Relaxed structures from a DFT study of Sn on Nb's site at the coherent twin boundary on (112) in Nb (Im-3m)

They can include metastable forms and reference structures, such as a clean host or a free molecule. Learned potentials proposed many of the starting structures, and made any amorphous part.

A guest at one site (Nb155Sn), relaxed in r2SCAN with the slip held:
156
Lattice="0 -9.3442 0 8.5832 4.6721 0 0 0 35.1298" pbc="T T T"
Nb 0.5 -7.008 0.641
Nb 3.352 -7.008 0.65
Nb 0.508 -2.336 0.647
Nb 3.367 -2.336 0.646
Nb 6.218 2.336 0.648
Nb 6.221 -2.336 0.653
Nb 2.408 -4.673 1.987
Nb 5.268 -4.682 1.997
Nb 8.135 -4.68 1.987
Nb 2.408 0.001 1.987
Nb 5.268 0.01 1.997
Nb 8.135 0.007 1.987
Nb 1.443 -7.008 3.35
Nb 1.457 -2.336 3.339
Nb 4.331 -2.336 3.336
Nb 7.162 -2.336 3.305
Nb 4.309 2.336 3.342
Nb 7.163 2.336 3.346
Nb 0.482 -4.663 4.683
Nb 3.348 -4.685 4.703
Nb 6.211 -4.683 4.707
Nb 0.482 -0.009 4.683
Nb 3.348 0.013 4.703
Nb 6.211 0.011 4.707
Nb 2.417 -2.336 5.984
Nb 5.246 -2.336 6.034
Nb 8.067 -2.336 5.973
Nb 8.1 2.336 6.033
Nb 2.376 -7.008 6.074
Nb 5.216 2.336 6.064
Nb 1.459 -4.621 7.327
Nb 1.459 -0.051 7.327
Nb 4.303 -4.669 7.389
Nb 7.162 -4.674 7.372
Nb 4.303 -0.003 7.389
Nb 7.162 0.001 7.372
Sn 0.55 -7.008 8.701
Nb 3.384 -2.336 8.743
Nb 3.508 -7.008 8.794
Nb 0.617 -2.336 8.752
Nb 6.219 -2.336 8.753
Nb 6.39 2.336 8.77
Nb 2.054 -4.704 10.113
Nb 4.893 -4.668 10.134
Nb 7.736 -4.643 10.133
Nb 2.054 0.032 10.113
Nb 4.893 -0.004 10.134
Nb 7.736 -0.029 10.133
Nb 0.008 -7.008 11.545
Nb 0.014 -2.336 11.503
Nb 2.872 -2.336 11.527
Nb 5.716 -2.336 11.524
Nb 5.751 2.336 11.502
Nb 2.918 -7.008 11.555
Nb 0.949 -4.687 12.833
Nb 3.813 -4.668 12.841
Nb 6.686 -4.667 12.834
Nb 0.949 0.015 12.833
Nb 3.813 -0.004 12.841
Nb 6.686 -0.005 12.834
Nb 1.931 -7.008 14.189
Nb 1.914 -2.336 14.18
Nb 4.776 -2.336 14.191
Nb 7.639 -2.336 14.235
Nb 4.808 2.336 14.187
Nb 7.655 2.336 14.178
Nb 0.025 -4.675 15.535
Nb 2.883 -4.675 15.536
Nb 5.746 -4.674 15.536
Nb 0.025 0.003 15.535
Nb 2.883 0.003 15.536
Nb 5.746 0.001 15.536
Nb 0.99 -7.008 16.891
Nb 3.847 -7.008 16.889
Nb 0.973 -2.336 16.883
Nb 3.832 -2.336 16.883
Nb 6.697 -2.336 16.886
Nb 6.696 2.336 16.883
Nb 1.929 -4.672 18.234
Nb 4.786 -4.673 18.237
Nb 7.648 -4.674 18.233
Nb 1.929 -0.001 18.234
Nb 4.786 0 18.237
Nb 7.648 0.002 18.233
Nb 0.015 -7.008 19.579
Nb 2.872 -7.008 19.577
Nb 0.007 -2.336 19.574
Nb 2.874 -2.336 19.571
Nb 5.738 -2.336 19.573
Nb 5.731 2.336 19.582
Nb 0.967 -4.67 20.929
Nb 3.829 -4.67 20.929
Nb 6.691 -4.672 20.928
Nb 0.967 -0.002 20.929
Nb 3.829 -0.002 20.929
Nb 6.691 0 20.928
Nb 1.927 -7.008 22.283
Nb 1.925 -2.336 22.279
Nb 4.789 -2.336 22.28
Nb 7.65 -2.336 22.281
Nb 4.786 2.336 22.283
Nb 7.646 2.336 22.281
Nb 0.041 -4.672 23.621
Nb 2.902 -4.67 23.622
Nb 5.763 -4.671 23.622
Nb 0.041 0 23.621
Nb 2.902 -0.002 23.622
Nb 5.763 -0.001 23.622
Nb 0.989 -7.008 24.942
Nb 3.848 -7.008 24.943
Nb 0.986 -2.336 24.942
Nb 3.848 -2.336 24.943
Nb 6.709 -2.336 24.945
Nb 6.709 2.336 24.944
Nb 1.83 -4.672 26.324
Nb 4.692 -4.671 26.324
Nb 7.553 -4.672 26.324
Nb 1.83 0 26.324
Nb 4.692 -0.001 26.324
Nb 7.553 0 26.324
Nb 0.405 -7.008 27.684
Nb 3.267 -7.008 27.683
Nb 0.405 -2.336 27.686
Nb 3.265 -2.336 27.687
Nb 6.127 -2.336 27.686
Nb 6.127 2.336 27.686
Nb 2.423 -4.672 29.064
Nb 5.284 -4.671 29.065
Nb 8.145 -4.672 29.065
Nb 2.423 0 29.064
Nb 5.284 -0.001 29.065
Nb 8.145 0 29.065
Nb 1.479 -7.008 30.383
Nb 1.479 -2.336 30.387
Nb 4.34 -2.336 30.388
Nb 7.2 -2.336 30.389
Nb 4.342 2.336 30.385
Nb 7.202 2.336 30.387
Nb 0.503 -4.672 31.728
Nb 3.365 -4.672 31.729
Nb 6.225 -4.673 31.73
Nb 0.503 0 31.728
Nb 3.365 0 31.729
Nb 6.225 0.001 31.73
Nb 2.403 -7.008 33.076
Nb 2.41 -2.336 33.081
Nb 5.268 -2.336 33.081
Nb 8.125 -2.336 33.08
Nb 5.266 2.336 33.078
Nb 8.128 2.336 33.082
Nb 1.452 -4.671 34.429
Nb 4.311 -4.677 34.431
Nb 7.174 -4.677 34.433
Nb 1.452 -0.001 34.429
Nb 4.311 0.005 34.431
Nb 7.174 0.005 34.433

A guest at one site (Nb155Sn), relaxed in r2SCAN with the slip held:
156
Lattice="0 -9.3442 0 8.5832 4.6721 0 0 0 35.1298" pbc="T T T"
Nb 0.491 -7.001 0.639
Nb 3.348 -7.009 0.634
Nb 0.491 -2.344 0.639
Nb 3.348 -2.335 0.634
Nb 6.205 -2.325 0.651
Nb 6.205 2.325 0.651
Nb 8.113 -4.672 1.95
Nb 2.407 -4.672 1.974
Nb 5.271 -4.672 1.975
Nb 2.417 0 1.997
Nb 5.279 0 1.989
Nb 8.119 0 2
Nb 1.45 -6.997 3.329
Nb 1.45 -2.347 3.329
Nb 4.318 -2.337 3.348
Nb 4.318 2.337 3.348
Nb 7.181 -2.334 3.366
Nb 7.181 2.334 3.366
Nb 0.472 0 4.574
Nb 0.5 -4.672 4.707
Nb 3.405 -4.672 4.655
Nb 6.242 -4.672 4.708
Nb 3.351 0 4.718
Nb 6.201 0 4.713
Nb 2.431 -6.927 5.992
Nb 2.431 -2.417 5.992
Nb 5.285 -2.356 6.063
Nb 8.142 -2.356 6.059
Nb 5.285 2.356 6.063
Nb 8.142 2.356 6.059
Sn 1.494 0 7.28
Nb 1.45 -4.672 7.372
Nb 4.286 -4.672 7.388
Nb 7.158 -4.672 7.438
Nb 4.405 0 7.366
Nb 7.226 0 7.382
Nb 0.59 -6.995 8.797
Nb 3.449 -7.011 8.757
Nb 0.59 -2.349 8.797
Nb 3.449 -2.333 8.757
Nb 6.308 -2.344 8.777
Nb 6.308 2.344 8.777
Nb 1.998 -4.672 10.124
Nb 4.866 0 10.108
Nb 7.724 0 10.144
Nb 4.835 -4.672 10.162
Nb 7.617 -4.672 10.25
Nb 1.934 0 10.17
Nb 2.82 -7.041 11.501
Nb 2.82 -2.304 11.501
Nb 5.682 -2.329 11.525
Nb 8.559 -2.335 11.513
Nb 5.682 2.329 11.525
Nb 8.559 2.335 11.513
Nb 0.93 -4.672 12.843
Nb 3.775 -4.672 12.843
Nb 3.805 0 12.83
Nb 6.658 0 12.848
Nb 6.63 -4.672 12.873
Nb 0.934 0 12.857
Nb 1.924 -7.012 14.184
Nb 1.924 -2.332 14.184
Nb 4.771 -2.326 14.185
Nb 7.64 -2.327 14.19
Nb 4.771 2.326 14.185
Nb 7.64 2.327 14.19
Nb 0.021 -4.672 15.542
Nb 2.881 -4.672 15.525
Nb 5.744 -4.672 15.522
Nb 0.027 0 15.536
Nb 2.886 0 15.538
Nb 5.743 0 15.54
Nb 0.987 -7.008 16.888
Nb 3.848 -7.008 16.886
Nb 0.987 -2.336 16.888
Nb 3.848 -2.336 16.886
Nb 6.71 -2.338 16.89
Nb 6.71 2.338 16.89
Nb 1.94 -4.672 18.226
Nb 4.804 -4.672 18.226
Nb 7.665 -4.672 18.232
Nb 1.94 0 18.235
Nb 4.801 0 18.233
Nb 7.662 0 18.233
Nb 0.035 -7.008 19.575
Nb 2.895 -7.006 19.571
Nb 0.035 -2.336 19.575
Nb 2.895 -2.338 19.571
Nb 5.756 -2.337 19.571
Nb 5.756 2.337 19.571
Nb 0.993 -4.672 20.926
Nb 3.854 -4.672 20.923
Nb 6.715 -4.672 20.922
Nb 0.995 0 20.928
Nb 3.855 0 20.926
Nb 6.716 0 20.926
Nb 1.951 -7.008 22.277
Nb 1.951 -2.336 22.277
Nb 4.812 -2.337 22.276
Nb 7.673 -2.337 22.277
Nb 4.812 2.337 22.276
Nb 7.673 2.337 22.277
Nb 0.065 -4.672 23.619
Nb 2.925 -4.672 23.617
Nb 5.787 -4.672 23.618
Nb 0.065 0 23.619
Nb 2.926 0 23.618
Nb 5.787 0 23.619
Nb 1.008 -7.008 24.942
Nb 3.869 -7.008 24.941
Nb 1.008 -2.336 24.942
Nb 3.869 -2.336 24.941
Nb 6.73 -2.337 24.942
Nb 6.73 2.337 24.942
Nb 1.845 -4.672 26.319
Nb 4.707 -4.672 26.318
Nb 7.569 -4.672 26.319
Nb 1.845 0 26.32
Nb 4.708 0 26.319
Nb 7.568 0 26.319
Nb 0.397 -7.009 27.681
Nb 3.257 -7.008 27.678
Nb 0.397 -2.335 27.681
Nb 3.257 -2.336 27.678
Nb 6.118 -2.337 27.679
Nb 6.118 2.337 27.679
Nb 2.41 -4.672 29.063
Nb 5.271 -4.672 29.066
Nb 8.131 -4.672 29.067
Nb 2.412 0 29.059
Nb 5.273 0 29.061
Nb 8.134 0 29.062
Nb 1.462 -7.008 30.382
Nb 1.462 -2.336 30.382
Nb 4.324 -2.336 30.383
Nb 7.184 -2.336 30.385
Nb 4.324 2.336 30.383
Nb 7.184 2.336 30.385
Nb 0.483 -4.672 31.728
Nb 3.348 -4.672 31.724
Nb 6.21 -4.672 31.725
Nb 0.483 0 31.725
Nb 3.346 0 31.718
Nb 6.205 0 31.722
Nb 2.39 -7.009 33.069
Nb 2.39 -2.335 33.069
Nb 5.25 -2.334 33.073
Nb 8.112 -2.335 33.08
Nb 5.25 2.334 33.073
Nb 8.112 2.335 33.08
Nb 1.437 -4.672 34.427
Nb 4.299 -4.672 34.426
Nb 7.16 -4.672 34.446
Nb 1.443 0 34.426
Nb 4.293 0 34.433
Nb 7.152 0 34.43

A guest at one site (Nb155Sn), relaxed in r2SCAN with the slip held:
156
Lattice="0 -9.3442 0 8.5832 4.6721 0 0 0 35.1298" pbc="T T T"
Nb 0.487 -7.008 0.605
Nb 0.496 -2.336 0.648
Nb 3.356 -2.336 0.641
Nb 6.222 -2.336 0.637
Nb 6.23 2.336 0.638
Nb 3.364 -7.008 0.656
Nb 2.402 -4.669 1.986
Nb 5.266 -4.674 1.999
Nb 8.141 -4.668 2.004
Nb 2.402 -0.003 1.986
Nb 5.266 0.002 1.999
Nb 8.141 -0.004 2.004
Nb 1.431 -7.008 3.285
Nb 4.343 -2.336 3.298
Nb 7.151 2.336 3.341
Nb 1.444 -2.336 3.354
Nb 7.178 -2.336 3.351
Nb 4.302 2.336 3.366
Nb 0.504 -4.69 4.71
Nb 6.239 -4.667 4.707
Nb 3.382 -4.618 4.665
Nb 3.382 -0.054 4.665
Nb 0.504 0.018 4.71
Nb 6.239 -0.005 4.707
Nb 5.19 -2.336 6.047
Nb 5.318 2.336 6.039
Nb 8.154 2.336 6.039
Sn 2.399 -7.008 6.07
Nb 2.377 -2.336 6.051
Nb 8.045 -2.336 6.073
Nb 4.268 -4.699 7.371
Nb 7.137 -4.67 7.375
Nb 1.409 -4.607 7.408
Nb 1.409 -0.065 7.408
Nb 4.268 0.027 7.371
Nb 7.137 -0.002 7.375
Nb 0.593 -7.008 8.742
Nb 3.526 -7.008 8.831
Nb 0.552 -2.336 8.818
Nb 3.456 -2.336 8.762
Nb 6.329 -2.336 8.767
Nb 6.317 2.336 8.762
Nb 2.021 -4.674 10.141
Nb 4.888 -4.665 10.122
Nb 7.756 -4.662 10.128
Nb 2.021 0.002 10.141
Nb 4.888 -0.007 10.122
Nb 7.756 -0.01 10.128
Nb 0.005 -7.008 11.512
Nb 2.877 -7.008 11.525
Nb 2.859 -2.336 11.51
Nb 5.728 -2.336 11.507
Nb 5.725 2.336 11.516
Nb 8.582 2.336 11.539
Nb 0.951 -4.676 12.843
Nb 3.819 -4.671 12.837
Nb 6.675 -4.664 12.836
Nb 0.951 0.003 12.843
Nb 3.819 -0.001 12.837
Nb 6.675 -0.008 12.836
Nb 1.939 -7.008 14.176
Nb 1.93 -2.336 14.18
Nb 4.791 -2.336 14.173
Nb 7.65 -2.336 14.174
Nb 4.798 2.336 14.181
Nb 7.65 2.336 14.179
Nb 0.024 -4.675 15.533
Nb 2.886 -4.672 15.533
Nb 5.746 -4.669 15.531
Nb 0.024 0.003 15.533
Nb 2.886 0 15.533
Nb 5.746 -0.003 15.531
Nb 0.98 -7.008 16.884
Nb 3.841 -7.008 16.886
Nb 0.981 -2.336 16.884
Nb 3.84 -2.336 16.883
Nb 6.701 -2.336 16.886
Nb 6.702 2.336 16.883
Nb 1.928 -4.672 18.228
Nb 4.789 -4.671 18.228
Nb 7.65 -4.672 18.227
Nb 1.928 0 18.228
Nb 4.789 -0.001 18.228
Nb 7.65 0 18.227
Nb 0.014 -7.008 19.571
Nb 2.875 -7.008 19.572
Nb 0.014 -2.336 19.571
Nb 2.875 -2.336 19.574
Nb 5.737 -2.336 19.572
Nb 5.736 2.336 19.571
Nb 0.971 -4.672 20.924
Nb 3.833 -4.672 20.925
Nb 6.693 -4.672 20.924
Nb 0.971 0 20.924
Nb 3.833 0 20.925
Nb 6.693 0 20.924
Nb 1.929 -7.008 22.276
Nb 1.929 -2.336 22.277
Nb 4.791 -2.336 22.276
Nb 7.652 -2.336 22.276
Nb 4.79 2.336 22.276
Nb 7.651 2.336 22.276
Nb 0.043 -4.672 23.618
Nb 2.904 -4.672 23.618
Nb 5.765 -4.672 23.618
Nb 0.043 0 23.618
Nb 2.904 0 23.618
Nb 5.765 0 23.618
Nb 0.986 -7.008 24.94
Nb 3.847 -7.008 24.94
Nb 0.987 -2.336 24.941
Nb 3.849 -2.336 24.942
Nb 6.708 -2.336 24.94
Nb 6.709 2.336 24.941
Nb 1.832 -4.673 26.32
Nb 4.693 -4.671 26.321
Nb 7.555 -4.672 26.321
Nb 1.832 0.001 26.32
Nb 4.693 -0.001 26.321
Nb 7.555 0 26.321
Nb 0.403 -7.008 27.685
Nb 3.263 -7.008 27.676
Nb 0.404 -2.336 27.68
Nb 3.263 -2.336 27.683
Nb 6.125 -2.336 27.683
Nb 6.125 2.336 27.681
Nb 2.421 -4.672 29.061
Nb 5.282 -4.671 29.063
Nb 8.143 -4.673 29.062
Nb 2.421 0 29.061
Nb 5.282 -0.001 29.063
Nb 8.143 0.001 29.062
Nb 1.475 -7.008 30.383
Nb 1.474 -2.336 30.385
Nb 4.338 -2.336 30.386
Nb 7.201 -2.336 30.385
Nb 4.334 2.336 30.381
Nb 7.195 2.336 30.383
Nb 0.502 -4.671 31.725
Nb 3.362 -4.672 31.724
Nb 6.222 -4.675 31.724
Nb 0.502 -0.001 31.725
Nb 3.362 0 31.724
Nb 6.222 0.003 31.724
Nb 2.409 -7.008 33.08
Nb 2.408 -2.336 33.078
Nb 5.267 -2.336 33.075
Nb 8.125 -2.336 33.09
Nb 5.266 2.336 33.084
Nb 8.125 2.336 33.075
Nb 1.45 -4.669 34.43
Nb 4.306 -4.674 34.428
Nb 7.168 -4.679 34.438
Nb 1.45 -0.003 34.43
Nb 4.306 0.002 34.428
Nb 7.168 0.007 34.438

A guest at one site (Nb155Sn), relaxed in r2SCAN with the slip held:
156
Lattice="0 -9.3442 0 8.5832 4.6721 0 0 0 35.1298" pbc="T T T"
Nb 3.387 -6.948 0.613
Nb 3.387 -2.396 0.613
Nb 0.508 -7.025 0.661
Nb 0.508 -2.319 0.661
Nb 6.242 -2.34 0.66
Nb 6.242 2.34 0.66
Nb 2.411 -4.672 2.004
Nb 5.225 -4.672 2.01
Nb 8.053 -4.672 2.009
Sn 2.411 0 2.004
Nb 5.353 0 1.998
Nb 8.181 0 2.003
Nb 1.426 -6.95 3.398
Nb 1.426 -2.394 3.398
Nb 4.299 -2.314 3.352
Nb 7.155 -2.333 3.36
Nb 4.299 2.314 3.352
Nb 7.155 2.333 3.36
Nb 3.364 -4.672 4.709
Nb 6.238 -4.672 4.726
Nb 0.502 0 4.698
Nb 6.216 0 4.722
Nb 0.466 -4.672 4.761
Nb 3.374 0 4.785
Nb 2.389 -7.005 6.067
Nb 2.389 -2.339 6.067
Nb 5.239 -2.336 6.05
Nb 8.112 -2.337 6.061
Nb 5.239 2.336 6.05
Nb 8.112 2.337 6.061
Nb 1.436 -4.672 7.393
Nb 4.302 -4.672 7.38
Nb 7.15 -4.672 7.394
Nb 1.432 0 7.374
Nb 4.301 0 7.421
Nb 7.153 0 7.399
Nb 0.598 -7.009 8.774
Nb 3.453 -7.005 8.77
Nb 0.598 -2.335 8.774
Nb 3.453 -2.34 8.77
Nb 6.319 -2.342 8.763
Nb 6.319 2.342 8.763
Nb 2.022 -4.672 10.133
Nb 4.889 -4.672 10.126
Nb 7.75 -4.672 10.129
Nb 2.029 0 10.13
Nb 4.894 0 10.127
Nb 7.751 0 10.132
Nb 0.009 -7.01 11.511
Nb 2.869 -7.009 11.512
Nb 0.009 -2.334 11.511
Nb 2.869 -2.336 11.512
Nb 5.73 -2.34 11.511
Nb 5.73 2.34 11.511
Nb 0.95 -4.672 12.833
Nb 3.814 -4.672 12.832
Nb 6.674 -4.672 12.833
Nb 0.955 0 12.832
Nb 3.817 0 12.834
Nb 6.673 0 12.831
Nb 1.928 -7.008 14.175
Nb 1.928 -2.336 14.175
Nb 4.788 -2.337 14.175
Nb 7.649 -2.337 14.174
Nb 4.788 2.337 14.175
Nb 7.649 2.337 14.174
Nb 0.024 -4.672 15.527
Nb 2.885 -4.672 15.527
Nb 5.747 -4.672 15.527
Nb 0.025 0 15.527
Nb 2.885 0 15.527
Nb 5.746 0 15.526
Nb 0.98 -7.008 16.878
Nb 3.841 -7.008 16.879
Nb 0.98 -2.336 16.878
Nb 3.841 -2.336 16.879
Nb 6.702 -2.336 16.879
Nb 6.702 2.336 16.879
Nb 1.928 -4.672 18.222
Nb 4.79 -4.672 18.222
Nb 7.651 -4.672 18.223
Nb 1.928 0 18.224
Nb 4.789 0 18.223
Nb 7.649 0 18.223
Nb 0.015 -7.008 19.567
Nb 2.876 -7.008 19.567
Nb 0.015 -2.336 19.567
Nb 2.876 -2.336 19.567
Nb 5.737 -2.336 19.567
Nb 5.737 2.336 19.567
Nb 0.972 -4.672 20.918
Nb 3.833 -4.672 20.918
Nb 6.693 -4.672 20.919
Nb 0.971 0 20.92
Nb 3.833 0 20.919
Nb 6.694 0 20.918
Nb 1.929 -7.008 22.271
Nb 1.929 -2.336 22.271
Nb 4.79 -2.336 22.272
Nb 7.651 -2.336 22.271
Nb 4.79 2.336 22.272
Nb 7.651 2.336 22.271
Nb 0.043 -4.672 23.612
Nb 2.905 -4.672 23.614
Nb 5.765 -4.672 23.614
Nb 0.043 0 23.616
Nb 2.904 0 23.611
Nb 5.766 0 23.612
Nb 0.987 -7.008 24.935
Nb 3.849 -7.009 24.935
Nb 0.987 -2.336 24.935
Nb 3.849 -2.335 24.935
Nb 6.71 -2.337 24.936
Nb 6.71 2.337 24.936
Nb 1.83 -4.672 26.316
Nb 4.692 -4.672 26.317
Nb 7.557 -4.672 26.319
Nb 1.832 0 26.31
Nb 4.692 0 26.314
Nb 7.552 0 26.312
Nb 0.4 -7.005 27.676
Nb 3.261 -7.01 27.675
Nb 0.4 -2.339 27.676
Nb 3.261 -2.334 27.675
Nb 6.121 -2.332 27.675
Nb 6.121 2.332 27.675
Nb 2.422 -4.672 29.056
Nb 5.282 -4.672 29.054
Nb 8.138 -4.672 29.068
Nb 2.422 0 29.057
Nb 5.281 0 29.064
Nb 8.143 0 29.056
Nb 1.477 -7.006 30.378
Nb 1.477 -2.339 30.378
Nb 4.335 -2.334 30.378
Nb 7.196 -2.33 30.385
Nb 4.335 2.334 30.378
Nb 7.196 2.33 30.385
Nb 0.498 -4.672 31.726
Nb 3.36 -4.672 31.718
Nb 6.224 -4.672 31.717
Nb 0.486 0 31.687
Nb 3.365 0 31.733
Nb 6.23 0 31.716
Nb 2.397 -7.004 33.072
Nb 2.397 -2.34 33.072
Nb 5.262 -2.334 33.086
Nb 8.134 -2.338 33.092
Nb 5.262 2.334 33.086
Nb 8.134 2.338 33.092
Nb 1.441 -4.672 34.443
Nb 4.34 -4.672 34.389
Nb 7.172 -4.672 34.435
Nb 1.43 0 34.363
Nb 7.146 0 34.428
Nb 4.304 0 34.453

A guest at one site (Nb155Sn), relaxed in r2SCAN with the slip held:
156
Lattice="0 -9.3442 0 8.5832 4.6721 0 0 0 35.1298" pbc="T T T"
Sn 0.498 -7.008 0.657
Nb 3.44 -7.008 0.653
Nb 0.498 -2.336 0.657
Nb 3.312 -2.336 0.663
Nb 6.139 -2.336 0.66
Nb 6.268 2.336 0.65
Nb 2.397 -4.689 1.997
Nb 5.25 -4.676 2.002
Nb 8.105 -4.734 2.046
Nb 2.397 0.017 1.997
Nb 5.25 0.004 2.002
Nb 8.105 0.061 2.046
Nb 7.187 -2.336 3.338
Nb 1.472 -7.008 3.431
Nb 1.464 -2.336 3.358
Nb 4.339 -2.336 3.375
Nb 4.314 2.336 3.365
Nb 7.15 2.336 3.409
Nb 0.506 -4.67 4.726
Nb 3.353 -4.674 4.706
Nb 6.227 -4.673 4.713
Nb 0.506 -0.003 4.726
Nb 3.353 0.002 4.706
Nb 6.227 0.001 4.713
Nb 2.395 -7.008 6.097
Nb 2.389 -2.336 6.063
Nb 5.237 -2.336 6.068
Nb 8.099 -2.336 6.056
Nb 5.243 2.336 6.069
Nb 8.111 2.336 6.073
Nb 1.44 -4.67 7.391
Nb 4.305 -4.666 7.382
Nb 7.165 -4.673 7.391
Nb 1.44 -0.002 7.391
Nb 4.305 -0.006 7.382
Nb 7.165 0.001 7.391
Nb 0.591 -7.008 8.768
Nb 3.455 -7.008 8.757
Nb 0.595 -2.336 8.77
Nb 3.457 -2.336 8.768
Nb 6.317 -2.336 8.758
Nb 6.315 2.336 8.771
Nb 2.026 -4.672 10.132
Nb 4.889 -4.669 10.129
Nb 7.748 -4.671 10.132
Nb 2.026 0 10.132
Nb 4.889 -0.003 10.129
Nb 7.748 -0.002 10.132
Nb 0.011 -7.008 11.509
Nb 2.872 -7.008 11.509
Nb 0.005 -2.336 11.511
Nb 2.87 -2.336 11.51
Nb 5.73 -2.336 11.509
Nb 5.729 2.336 11.51
Nb 0.951 -4.672 12.832
Nb 3.812 -4.672 12.832
Nb 6.673 -4.671 12.832
Nb 0.951 0 12.832
Nb 3.812 0 12.832
Nb 6.673 -0.001 12.832
Nb 1.927 -7.008 14.174
Nb 1.927 -2.336 14.174
Nb 4.787 -2.336 14.174
Nb 7.649 -2.336 14.174
Nb 4.787 2.336 14.174
Nb 7.649 2.336 14.174
Nb 0.024 -4.672 15.526
Nb 2.885 -4.672 15.526
Nb 5.745 -4.672 15.525
Nb 0.024 0 15.526
Nb 2.885 0 15.526
Nb 5.745 0 15.525
Nb 0.981 -7.008 16.878
Nb 3.842 -7.008 16.879
Nb 0.98 -2.336 16.877
Nb 3.842 -2.336 16.878
Nb 6.703 -2.336 16.878
Nb 6.703 2.336 16.878
Nb 1.928 -4.672 18.222
Nb 4.79 -4.672 18.222
Nb 7.651 -4.672 18.222
Nb 1.928 0 18.222
Nb 4.79 0 18.222
Nb 7.651 0 18.222
Nb 0.015 -7.008 19.565
Nb 2.876 -7.008 19.565
Nb 0.016 -2.336 19.566
Nb 2.877 -2.336 19.566
Nb 5.737 -2.336 19.565
Nb 5.737 2.336 19.565
Nb 0.972 -4.672 20.918
Nb 3.834 -4.672 20.919
Nb 6.695 -4.672 20.918
Nb 0.972 0 20.918
Nb 3.834 0 20.919
Nb 6.695 0 20.918
Nb 1.93 -7.008 22.269
Nb 1.93 -2.336 22.27
Nb 4.792 -2.336 22.269
Nb 7.652 -2.336 22.27
Nb 4.792 2.336 22.269
Nb 7.652 2.336 22.27
Nb 0.045 -4.672 23.612
Nb 2.907 -4.673 23.612
Nb 5.767 -4.672 23.611
Nb 0.045 0 23.612
Nb 2.907 0.001 23.612
Nb 5.767 0 23.611
Nb 0.985 -7.008 24.935
Nb 3.849 -7.008 24.934
Nb 0.99 -2.336 24.932
Nb 3.85 -2.336 24.934
Nb 6.708 -2.336 24.935
Nb 6.709 2.336 24.933
Nb 1.831 -4.674 26.312
Nb 4.69 -4.675 26.315
Nb 7.553 -4.673 26.311
Nb 1.831 0.002 26.312
Nb 4.69 0.003 26.315
Nb 7.553 0 26.311
Nb 0.405 -7.008 27.676
Nb 3.262 -7.008 27.686
Nb 0.401 -2.336 27.674
Nb 3.264 -2.336 27.672
Nb 6.124 -2.336 27.687
Nb 6.122 2.336 27.675
Nb 2.414 -4.671 29.053
Nb 5.274 -4.678 29.062
Nb 8.139 -4.674 29.053
Nb 2.414 -0.001 29.053
Nb 5.274 0.006 29.062
Nb 8.139 0.002 29.053
Nb 7.184 -2.336 30.346
Nb 1.48 -7.008 30.388
Nb 1.469 -2.336 30.371
Nb 4.336 -2.336 30.375
Nb 4.342 2.336 30.375
Nb 7.19 2.336 30.381
Nb 0.49 -4.67 31.717
Nb 3.352 -4.672 31.731
Nb 6.226 -4.671 31.738
Nb 0.49 -0.003 31.717
Nb 3.352 -0.001 31.731
Nb 6.226 -0.002 31.738
Nb 2.429 -2.336 33.035
Nb 8.108 -2.336 33.012
Nb 2.392 -7.008 33.106
Nb 5.265 -2.336 33.079
Nb 5.24 2.336 33.069
Nb 8.115 2.336 33.086
Nb 4.329 -4.668 34.441
Nb 7.182 -4.655 34.447
Nb 1.474 -4.611 34.398
Nb 1.474 -0.061 34.398
Nb 4.329 -0.004 34.441
Nb 7.182 -0.017 34.447
